Relaxed structures from a DFT study of an O vacancy in a stack of monoclinic HfO2(010) between W(110) electrodes with 5.6 more O per nm²

They can include metastable forms and reference structures, such as a clean host or a free molecule. Learned potentials proposed many of the starting structures, and made any amorphous part.

A periodic cell (Hf56O123W75, net moment 1 μB), relaxed in r2SCAN:
254
Lattice="10.59 0 0 -1.6816 10.0883 0 -0.566 0.2273 30.3975" pbc="T T T"
W 2.511 0.908 0.044
W 5.681 6.895 0
W 10.459 0.091 0.123
W 2.664 3.529 0.065
W 0.261 5.519 0.087
W 3.059 8.844 0.07
W 6.394 0.481 2.14
W 4.446 7.886 2.146
W 9.099 1.153 2.218
W 3.957 2.496 2.228
W 6.652 3.167 2.166
W 9.353 3.833 2.211
W 1.451 4.505 2.246
W 4.186 5.189 2.192
W 6.886 5.858 2.171
W -1.009 6.54 2.206
W 1.691 7.189 2.249
W 7.153 8.549 2.186
W -0.726 9.223 2.25
W 1.989 9.883 2.2
W 1.212 1.832 2.261
W 5.161 1.486 4.393
W 7.863 2.152 4.435
W 2.699 3.5 4.437
W 5.422 4.17 4.416
W 8.131 4.85 4.449
W 2.962 6.19 4.414
W 5.667 6.858 4.42
W 8.379 7.533 4.45
W 3.22 8.889 4.415
W 5.921 9.547 4.427
W 10.311 0.136 4.463
W 2.424 0.809 4.452
W -0.031 2.834 4.457
W 0.234 5.512 4.492
W 0.491 8.205 4.455
W 3.908 2.476 6.619
W 4.179 5.155 6.635
W 2.026 9.888 6.626
W 6.378 0.454 6.677
W 9.098 1.148 6.704
W 1.203 1.815 6.662
W 6.639 3.171 6.652
W 9.344 3.836 6.741
W 1.451 4.495 6.672
W 6.907 5.846 6.661
W 1.749 7.201 6.674
W 4.432 7.854 6.665
W 7.146 8.543 6.689
W -0.752 9.195 6.717
W -1.005 6.509 6.763
W 0.612 8.248 8.749
W 2.418 0.764 8.83
W 5.134 1.542 8.823
W 5.326 4.178 8.772
W 2.914 6.068 8.848
W 5.592 6.9 8.786
W 5.855 9.599 8.828
W 10.321 0.152 8.885
W 7.765 2.13 8.9
W 2.668 3.377 8.891
W 0.374 5.503 8.949
W -0.005 2.848 8.961
W 8.037 4.813 8.982
W 8.215 7.506 9.026
W 3.17 8.831 8.976
O -0.454 7.165 10.135
O 4.893 8.335 10.207
O -0.748 4.49 10.319
O 4.708 5.715 10.44
O 8.204 8.943 10.55
O 7.825 0.741 10.627
O 7.81 3.383 10.624
O -0.264 1.529 10.655
O 1.833 5.876 10.694
O 7.699 6.222 10.725
O 5.074 0.923 10.778
O 2.087 8.503 10.808
O 2.394 0.618 10.881
O 3.088 3.34 10.916
Hf 6.546 2.079 11.586
Hf 1.463 2.234 11.588
Hf 5.972 7.159 11.637
Hf 0.747 7.267 11.805
Hf 9.35 0.123 12.011
Hf 8.452 4.809 12.036
Hf 3.211 4.992 12.034
Hf 2.255 10.101 12.161
O 6.698 3.88 12.728
O 6.092 8.914 12.679
O 1.464 3.952 12.761
O -0.685 6.266 12.993
O 4.646 6.335 13.02
O 0.701 8.876 13.031
O 0.148 1.322 13.146
O 5.408 1.285 13.231
O 8.038 1.358 13.178
O 7.244 6.289 13.213
O 1.998 6.355 13.245
O 2.745 1.38 13.274
O 3.376 8.882 13.457
O 4.077 3.91 13.577
O 9.391 3.863 13.565
O 8.624 8.951 13.553
Hf 0.538 4.931 14.223
Hf 5.814 4.927 14.229
Hf 5.024 9.968 14.171
Hf -0.347 10.106 14.237
Hf 8.477 7.211 14.58
Hf 4.083 2.184 14.707
Hf 9.348 2.164 14.692
Hf 3.263 7.241 14.67
O 5.011 8.258 15.317
O 0.499 3.225 15.362
O 5.814 3.223 15.361
O 2.632 0.776 15.736
O 7.95 0.772 15.694
O 1.806 5.801 15.721
O 7.101 5.806 15.711
O -0.824 6.002 15.739
O 0 0.77 15.793
O 5.305 0.753 15.799
O 4.451 5.835 15.76
O 7.684 8.248 16.135
O 2.236 8.289 16.065
O 3.164 3.212 16.195
O 8.457 3.234 16.156
Hf 6.723 2.147 16.835
Hf 5.898 7.192 16.829
Hf 1.419 2.172 16.859
Hf 0.621 7.153 16.885
Hf 2.317 10.006 17.247
Hf 3.179 4.949 17.26
Hf 8.452 4.963 17.262
Hf 7.627 9.977 17.268
O 0.524 8.945 17.846
O 1.431 3.913 17.932
O 6.733 3.903 17.922
O 5.885 8.937 17.898
O 0.136 1.282 18.302
O 5.434 1.292 18.3
O -0.705 6.311 18.293
O 4.598 6.331 18.279
O 1.937 6.369 18.338
O 2.786 1.278 18.37
O 8.08 1.28 18.367
O 7.245 6.343 18.369
O 9.35 3.884 18.742
O 3.22 8.93 18.717
O 4.073 3.896 18.751
O 8.5 8.94 18.775
Hf 0.494 4.915 19.438
Hf 5.808 4.932 19.43
Hf -0.332 9.979 19.424
Hf 4.97 9.989 19.415
Hf 4.061 2.153 19.86
Hf 9.346 2.15 19.871
Hf 3.229 7.214 19.857
Hf 8.513 7.204 19.875
O 0.491 3.185 20.504
O 5.794 3.201 20.521
O -0.317 8.234 20.483
O 4.97 8.252 20.498
O 1.795 5.816 20.837
O 2.635 0.746 20.869
O 7.929 0.752 20.891
O 7.084 5.822 20.88
O -0.015 0.755 20.989
O 5.285 0.76 20.967
O -0.852 5.803 20.96
O 4.444 5.82 20.951
O 3.122 3.198 21.299
O 8.426 3.203 21.324
O 2.316 8.256 21.328
O 7.627 8.25 21.373
Hf 1.411 2.121 22.025
Hf 6.708 2.139 22.032
Hf 0.585 7.181 22.007
Hf 5.88 7.212 22.024
Hf 3.158 4.934 22.411
Hf 8.45 4.942 22.454
Hf 2.334 9.984 22.457
Hf 7.607 9.982 22.493
O 1.419 3.878 23.054
O 6.718 3.878 23.105
O 0.574 8.918 23.118
O 5.863 8.939 23.131
O 0.125 1.241 23.543
O 2.778 1.285 23.48
O 5.427 1.272 23.508
O -0.714 6.343 23.466
O 1.955 6.337 23.468
O 4.599 6.344 23.47
O 7.242 6.338 23.549
O 8.061 1.277 23.566
O 4.081 3.896 23.85
O 9.346 3.86 23.875
O 3.233 8.923 23.93
O 8.48 8.917 24.002
Hf 0.505 4.926 24.539
Hf 5.816 4.96 24.57
Hf -0.348 9.909 24.599
Hf 4.938 9.955 24.659
Hf 3.979 2.191 25.011
Hf 3.259 7.167 25.031
Hf 9.275 2.158 25.087
Hf 8.52 7.179 25.124
O 0.395 3.215 25.634
O 5.63 3.312 25.744
O 4.947 8.239 25.784
O -0.381 8.266 25.831
O 2.546 0.778 25.945
O 1.855 5.775 25.918
O 7.143 5.771 26.043
O 7.824 0.774 26.103
O -0.799 5.777 26.064
O 4.494 5.805 26.128
O 5.181 0.893 26.273
O 2.944 3.226 26.35
O 8.2 3.263 26.369
O 2.271 8.315 26.39
O -0.195 0.86 26.488
O 7.504 8.262 26.577
Hf 0.772 7.012 27.144
Hf 5.954 6.992 27.217
Hf 1.215 2.343 27.294
Hf 6.564 2.348 27.254
Hf 2.033 10.009 27.443
Hf 3.491 4.713 27.697
Hf 8.837 4.782 27.709
Hf 7.354 9.957 27.677
O -0.527 3.172 28.283
O 2.304 1.048 28.44
O 2.429 6.353 28.395
O 4.796 3.048 28.54
O 1.908 3.798 28.495
O -0.244 5.941 28.485
O 7.485 1.061 28.636
O 7.647 6.348 28.642
O 1.007 8.573 28.602
O 7.29 3.717 28.706
O 5.058 5.782 28.689
O 5.746 8.467 28.673
O -1.816 9.02 29.018
O 3.376 10.254 29.026
W -0.534 2.991 30.274
W -0.102 8.479 30.335
W 5.439 9.81 30.278
W 4.604 1.778 30.355
W 7.44 2.358 30.381
W 4.83 4.396 30.356
W 7.584 5.046 30.377
W 2.384 6.427 30.389
W 7.862 7.675 30.368

A periodic cell (Hf56O123W75), relaxed in r2SCAN:
254
Lattice="10.59 0 0 -1.6816 10.0883 0 -0.566 0.2273 30.3975" pbc="T T T"
W 2.518 0.909 0.046
W 5.687 6.891 0.002
W 10.466 0.091 0.13
W 2.672 3.529 0.068
W 0.268 5.519 0.09
W 3.065 8.844 0.071
W 6.405 0.48 2.141
W 4.456 7.885 2.148
W 9.109 1.153 2.222
W 3.967 2.495 2.232
W 6.662 3.165 2.166
W 9.363 3.832 2.214
W 4.195 5.188 2.197
W 6.896 5.856 2.172
W -1 6.539 2.208
W 7.162 8.547 2.188
W 1.998 9.881 2.203
W 1.223 1.831 2.267
W 1.461 4.505 2.251
W 1.701 7.187 2.251
W -0.717 9.222 2.253
W 5.173 1.484 4.396
W 7.875 2.15 4.438
W 2.711 3.498 4.441
W 5.434 4.168 4.418
W 2.974 6.189 4.418
W 5.679 6.856 4.424
W 3.232 8.887 4.418
W 5.933 9.546 4.431
W 10.323 0.135 4.468
W 2.436 0.807 4.455
W -0.019 2.833 4.461
W 8.143 4.848 4.452
W 0.246 5.511 4.495
W 8.391 7.532 4.452
W 0.504 8.203 4.459
W 3.923 2.473 6.622
W 4.193 5.151 6.64
W 2.042 9.885 6.629
W 6.393 0.451 6.681
W 9.111 1.146 6.712
W 1.217 1.813 6.663
W 6.653 3.168 6.654
W 9.358 3.833 6.744
W 1.464 4.492 6.676
W 6.921 5.843 6.662
W 1.763 7.2 6.68
W 4.448 7.85 6.672
W 7.163 8.543 6.694
W -0.736 9.195 6.719
W -0.991 6.507 6.766
W 2.43 0.765 8.831
W 5.15 1.536 8.825
W 5.337 4.176 8.774
W 5.613 6.896 8.787
W 0.636 8.249 8.76
W 5.868 9.595 8.836
W 10.342 0.154 8.893
W 7.77 2.133 8.908
W 2.679 3.371 8.902
W 2.935 6.059 8.854
W 0.005 2.847 8.967
W 8.058 4.804 8.991
W 0.389 5.499 8.953
W 8.233 7.5 9.02
W 3.193 8.827 8.981
O -0.448 7.157 10.122
O 4.918 8.317 10.207
O -0.746 4.483 10.304
O 4.721 5.701 10.413
O 8.213 8.949 10.528
O 7.839 0.74 10.61
O 7.808 3.384 10.629
O -0.246 1.523 10.663
O 1.838 5.865 10.677
O 7.694 6.217 10.704
O 5.102 0.909 10.776
O 2.079 8.499 10.768
O 2.416 0.634 10.857
O 3.079 3.326 10.917
Hf 6.566 2.065 11.617
Hf 1.464 2.205 11.649
Hf 5.977 7.143 11.68
Hf 0.742 7.249 11.807
Hf 9.362 0.108 12.029
Hf 8.441 4.818 12.062
Hf 3.202 4.972 12.052
Hf 2.254 10.099 12.159
O 6.69 3.869 12.738
O 6.072 8.908 12.669
O 1.464 3.946 12.765
O -0.68 6.227 12.954
O 4.641 6.324 13.012
O 0.681 8.887 12.954
O 0.151 1.278 13.165
O 5.407 1.28 13.232
O 8.032 1.342 13.164
O 1.998 6.348 13.233
O 7.253 6.277 13.211
O 2.755 1.36 13.272
O 9.391 3.827 13.54
O 3.351 8.876 13.455
O 8.581 8.936 13.527
O 4.072 3.901 13.577
Hf 0.514 4.93 14.233
Hf 5.811 4.924 14.247
Hf 5.008 9.96 14.183
Hf -0.356 9.983 14.3
Hf 8.508 7.247 14.646
Hf 9.354 2.146 14.695
Hf 4.065 2.174 14.716
Hf 3.233 7.24 14.686
O 4.988 8.249 15.312
O 0.489 3.216 15.354
O 5.801 3.216 15.362
O 2.63 0.766 15.746
O 7.941 0.758 15.685
O 1.765 5.826 15.714
O 7.069 5.798 15.729
O -0.872 5.886 15.739
O 5.298 0.746 15.799
O -0.013 0.767 15.807
O 4.421 5.832 15.756
O 7.635 8.246 16.149
O 2.248 8.289 16.091
O 3.141 3.219 16.184
O 8.447 3.213 16.156
Hf 6.717 2.141 16.834
Hf 0.522 7.226 16.776
Hf 5.874 7.188 16.832
Hf 1.412 2.164 16.852
Hf 3.14 4.963 17.268
Hf 8.439 4.954 17.257
Hf 2.311 10.002 17.263
Hf 7.619 9.978 17.277
O 1.414 3.902 17.926
O 6.719 3.888 17.928
O 0.534 8.949 17.876
O 5.869 8.938 17.903
O 0.132 1.283 18.311
O 5.428 1.291 18.305
O -0.723 6.334 18.268
O 4.584 6.332 18.281
O 2.78 1.288 18.376
O 8.077 1.28 18.37
O 7.226 6.338 18.375
O 1.932 6.35 18.361
O 4.06 3.899 18.749
O 9.348 3.894 18.742
O 3.216 8.935 18.735
O 8.494 8.942 18.779
Hf 0.495 4.947 19.408
Hf 5.798 4.933 19.421
Hf -0.333 9.981 19.424
Hf 4.966 9.986 19.42
Hf 3.209 7.205 19.845
Hf 4.056 2.159 19.856
Hf 9.352 2.165 19.866
Hf 8.507 7.202 19.864
O 0.493 3.202 20.501
O 5.788 3.206 20.524
O -0.33 8.242 20.495
O 4.966 8.252 20.502
O 2.632 0.75 20.875
O 7.927 0.757 20.896
O 1.783 5.816 20.856
O 7.077 5.822 20.884
O -0.019 0.768 20.996
O 5.282 0.766 20.974
O -0.86 5.809 20.954
O 4.436 5.821 20.952
O 3.122 3.202 21.306
O 8.423 3.207 21.327
O 2.308 8.257 21.332
O 7.622 8.252 21.373
Hf 1.406 2.134 22.014
Hf 6.706 2.144 22.025
Hf 0.578 7.186 22
Hf 5.873 7.215 22.013
Hf 3.153 4.942 22.408
Hf 8.446 4.948 22.446
Hf 2.33 9.986 22.451
Hf 7.604 9.986 22.485
O 1.42 3.881 23.064
O 6.719 3.88 23.109
O 0.574 8.919 23.124
O 5.863 8.94 23.135
O 0.124 1.248 23.548
O 2.777 1.287 23.485
O 5.428 1.278 23.516
O -0.717 6.348 23.469
O 1.952 6.341 23.48
O 4.597 6.35 23.473
O 8.061 1.279 23.569
O 7.242 6.341 23.554
O 4.083 3.903 23.854
O 9.347 3.868 23.876
O 3.234 8.929 23.935
O 8.481 8.923 24.004
Hf 0.506 4.934 24.535
Hf 5.818 4.965 24.565
Hf -0.346 9.915 24.59
Hf 4.941 9.957 24.65
Hf 3.982 2.195 25.001
Hf 3.259 7.17 25.027
Hf 9.28 2.166 25.076
Hf 8.521 7.183 25.117
O 0.395 3.225 25.639
O 5.632 3.321 25.752
O 4.947 8.245 25.794
O -0.381 8.272 25.835
O 1.856 5.778 25.928
O 2.54 0.789 25.952
O 7.144 5.779 26.049
O 7.822 0.781 26.107
O -0.798 5.785 26.069
O 4.495 5.811 26.131
O 5.179 0.902 26.281
O 2.95 3.232 26.352
O 8.206 3.267 26.372
O 2.27 8.318 26.395
O -0.193 0.87 26.495
O 7.502 8.27 26.58
Hf 0.769 7.018 27.14
Hf 6.571 2.347 27.244
Hf 5.953 6.998 27.212
Hf 1.228 2.345 27.282
Hf 2.034 10.014 27.436
Hf 3.492 4.72 27.692
Hf 8.843 4.784 27.707
Hf 7.362 9.966 27.666
O -0.519 3.174 28.291
O 2.308 1.05 28.449
O 2.432 6.355 28.402
O 1.917 3.793 28.501
O -0.238 5.944 28.49
O 7.491 1.06 28.641
O 4.8 3.051 28.555
O 7.656 6.347 28.649
O 1.015 8.575 28.611
O 7.298 3.714 28.713
O 5.063 5.78 28.69
O 5.756 8.457 28.696
O -1.813 9.027 29.019
O 3.376 10.255 29.027
W -0.525 2.993 30.275
W -0.097 8.48 30.335
W 5.447 9.811 30.285
W 4.609 1.775 30.355
W 7.452 2.356 30.38
W 4.836 4.395 30.356
W 7.592 5.047 30.378
W 2.393 6.426 30.391
W 7.871 7.674 30.364

A periodic cell (Hf56O123W75, net moment 1 μB), relaxed in HSE06:
254
Lattice="10.59 0 0 -1.6816 10.0883 0 -0.566 0.2273 30.3975" pbc="T T T"
W 2.95 6.199 -0.002
W 5.685 6.903 0.014
W 10.471 0.094 0.138
W 2.523 0.922 0.053
W 2.675 3.53 0.078
W 0.271 5.533 0.102
W 3.055 8.855 0.083
W 6.399 0.492 2.145
W 4.456 7.893 2.149
W 9.107 1.162 2.221
W 3.966 2.506 2.241
W 6.66 3.176 2.174
W 9.36 3.845 2.222
W 1.457 4.513 2.249
W 4.191 5.199 2.2
W 6.893 5.869 2.179
W -1 6.549 2.212
W 7.164 8.558 2.191
W 1.997 9.888 2.207
W 1.22 1.838 2.27
W 1.7 7.198 2.259
W -0.716 9.234 2.259
W 5.169 1.496 4.396
W 7.871 2.163 4.44
W 2.709 3.509 4.44
W 5.433 4.183 4.424
W 2.97 6.2 4.417
W 5.678 6.87 4.424
W 3.227 8.902 4.421
W 5.929 9.557 4.432
W 10.321 0.144 4.467
W 2.43 0.819 4.458
W -0.022 2.845 4.457
W 8.143 4.861 4.451
W 0.246 5.524 4.5
W 8.386 7.542 4.452
W 0.5 8.213 4.46
W 3.919 2.493 6.619
W 6.651 3.185 6.644
W 4.188 5.169 6.636
W 2.038 9.896 6.637
W 6.383 0.464 6.681
W 9.115 1.155 6.699
W 1.214 1.823 6.654
W 9.357 3.844 6.737
W 1.459 4.504 6.67
W 6.915 5.858 6.665
W 1.762 7.22 6.692
W 4.428 7.868 6.67
W 7.155 8.555 6.686
W -0.743 9.201 6.722
W -0.996 6.518 6.764
W 2.425 0.786 8.806
W 5.153 1.578 8.802
W 5.332 4.199 8.782
W 2.919 6.095 8.84
W 5.575 6.923 8.761
W 0.645 8.253 8.767
W 5.88 9.597 8.8
W 10.339 0.154 8.882
W 7.779 2.135 8.881
W 2.676 3.396 8.881
W 0.003 2.856 8.952
W 8.05 4.813 8.985
W 0.396 5.503 8.955
W 8.237 7.508 9.022
W 3.172 8.949 9.078
O -0.459 7.15 10.104
O 4.939 8.33 10.197
O -0.763 4.478 10.29
O 4.702 5.742 10.395
O 8.218 8.944 10.539
O 5.147 0.622 10.65
O 7.851 0.755 10.594
O -0.248 1.518 10.636
O 7.799 3.368 10.599
O 1.806 5.88 10.685
O 7.718 6.209 10.709
O 2.007 8.475 10.794
O 2.426 0.652 10.867
O 3.071 3.348 10.913
Hf 6.495 2.052 11.489
Hf 1.461 2.236 11.574
Hf 5.982 7.15 11.621
Hf 0.706 7.246 11.806
Hf 9.341 0.121 11.994
Hf 8.428 4.777 12.026
Hf 3.186 4.994 12.018
Hf 2.224 10.074 12.143
O 6.674 3.853 12.689
O 6.094 8.898 12.665
O 1.454 3.953 12.757
O -0.706 6.243 12.997
O 4.642 6.322 12.989
O 0.689 8.868 13.022
O 0.135 1.309 13.136
O 5.371 1.277 13.139
O 8.028 1.327 13.176
O 7.236 6.261 13.198
O 1.981 6.352 13.238
O 2.729 1.359 13.272
O 3.369 8.873 13.44
O 8.621 8.937 13.545
O 9.38 3.848 13.556
O 4.062 3.911 13.566
Hf 5.008 9.966 14.146
Hf 0.523 4.916 14.226
Hf 5.803 4.906 14.204
Hf -0.364 10.097 14.233
Hf 8.463 7.198 14.573
Hf 9.332 2.148 14.682
Hf 4.068 2.181 14.686
Hf 3.256 7.238 14.66
O 5.803 3.208 15.338
O 4.999 8.257 15.301
O 0.48 3.214 15.361
O 2.617 0.771 15.734
O 7.933 0.767 15.689
O 1.797 5.797 15.718
O 4.444 5.835 15.745
O 7.09 5.802 15.696
O -0.833 6.002 15.737
O -0.014 0.765 15.787
O 5.288 0.754 15.761
O 8.44 3.225 16.146
O 7.667 8.239 16.127
O 2.226 8.279 16.056
O 3.151 3.202 16.179
Hf 6.716 2.142 16.824
Hf 5.892 7.187 16.817
Hf 1.412 2.165 16.858
Hf 0.619 7.145 16.888
Hf 2.309 9.996 17.236
Hf 3.173 4.938 17.252
Hf 8.441 4.95 17.259
Hf 7.616 9.965 17.265
O 1.435 3.904 17.933
O 6.729 3.893 17.918
O 0.534 8.935 17.852
O 5.885 8.925 17.899
O 0.131 1.267 18.301
O 5.428 1.275 18.282
O -0.708 6.295 18.292
O 4.594 6.316 18.27
O 1.936 6.355 18.334
O 2.781 1.265 18.367
O 8.073 1.266 18.364
O 7.24 6.329 18.363
O 4.076 3.887 18.742
O 9.352 3.874 18.736
O 3.223 8.923 18.708
O 8.505 8.931 18.766
Hf 0.489 4.905 19.441
Hf 5.802 4.926 19.429
Hf -0.337 9.971 19.428
Hf 4.963 9.981 19.415
Hf 9.341 2.145 19.872
Hf 4.057 2.151 19.859
Hf 3.227 7.212 19.856
Hf 8.509 7.2 19.875
O 0.479 3.18 20.511
O 5.784 3.196 20.523
O -0.33 8.231 20.491
O 4.959 8.25 20.503
O 1.791 5.818 20.836
O 2.63 0.749 20.871
O 7.923 0.756 20.893
O 7.079 5.826 20.879
O -0.019 0.757 20.992
O 5.28 0.763 20.965
O -0.857 5.803 20.961
O 4.441 5.822 20.951
O 3.114 3.196 21.297
O 8.417 3.2 21.324
O 2.307 8.255 21.325
O 7.616 8.25 21.37
Hf 1.412 2.121 22.033
Hf 6.709 2.14 22.038
Hf 0.586 7.178 22.013
Hf 5.881 7.211 22.031
Hf 3.157 4.929 22.418
Hf 8.448 4.936 22.461
Hf 2.335 9.979 22.462
Hf 7.607 9.977 22.501
O 1.425 3.875 23.065
O 6.722 3.876 23.114
O 0.584 8.914 23.127
O 5.872 8.935 23.143
O 2.782 1.279 23.487
O 5.43 1.263 23.515
O -0.712 6.333 23.472
O 1.958 6.33 23.468
O 4.6 6.337 23.478
O 0.13 1.231 23.552
O 8.065 1.269 23.576
O 7.243 6.33 23.552
O 4.085 3.894 23.859
O 9.353 3.857 23.881
O 3.243 8.922 23.936
O 8.492 8.913 24.006
Hf 0.502 4.924 24.553
Hf 5.815 4.96 24.584
Hf -0.338 9.905 24.608
Hf 4.942 9.954 24.671
Hf 3.98 2.194 25.027
Hf 3.261 7.171 25.043
Hf 9.279 2.164 25.104
Hf 8.521 7.184 25.138
O 0.395 3.217 25.654
O 5.629 3.316 25.761
O 4.944 8.242 25.798
O -0.384 8.267 25.843
O 1.846 5.798 25.917
O 2.561 0.768 25.955
O 7.134 5.792 26.048
O 7.827 0.781 26.119
O -0.8 5.784 26.077
O 4.494 5.81 26.148
O 5.186 0.904 26.293
O 2.949 3.222 26.374
O 8.205 3.271 26.387
O 2.273 8.322 26.408
O -0.199 0.873 26.511
O 7.501 8.27 26.599
Hf 0.78 7.019 27.162
Hf 5.955 6.999 27.238
Hf 1.214 2.345 27.325
Hf 6.574 2.357 27.271
Hf 2.048 10.015 27.467
Hf 3.505 4.705 27.728
Hf 8.848 4.788 27.736
Hf 7.36 9.965 27.701
O -0.517 3.186 28.305
O 2.318 1.05 28.45
O 2.43 6.346 28.412
O 1.918 3.8 28.513
O -0.241 5.952 28.497
O 4.817 3.057 28.574
O 1.033 8.58 28.634
O 7.486 1.067 28.652
O 7.304 3.722 28.725
O 5.059 5.789 28.715
O 7.646 6.351 28.671
O 5.736 8.466 28.702
O -1.803 9.025 29.048
O 3.406 10.256 29.061
W -0.524 2.995 30.28
W -0.099 8.482 30.347
W 5.428 9.826 30.279
W 4.605 1.776 30.372
W 7.458 2.367 30.393
W 4.841 4.401 30.374
W 7.594 5.05 30.392
W 7.875 7.687 30.388
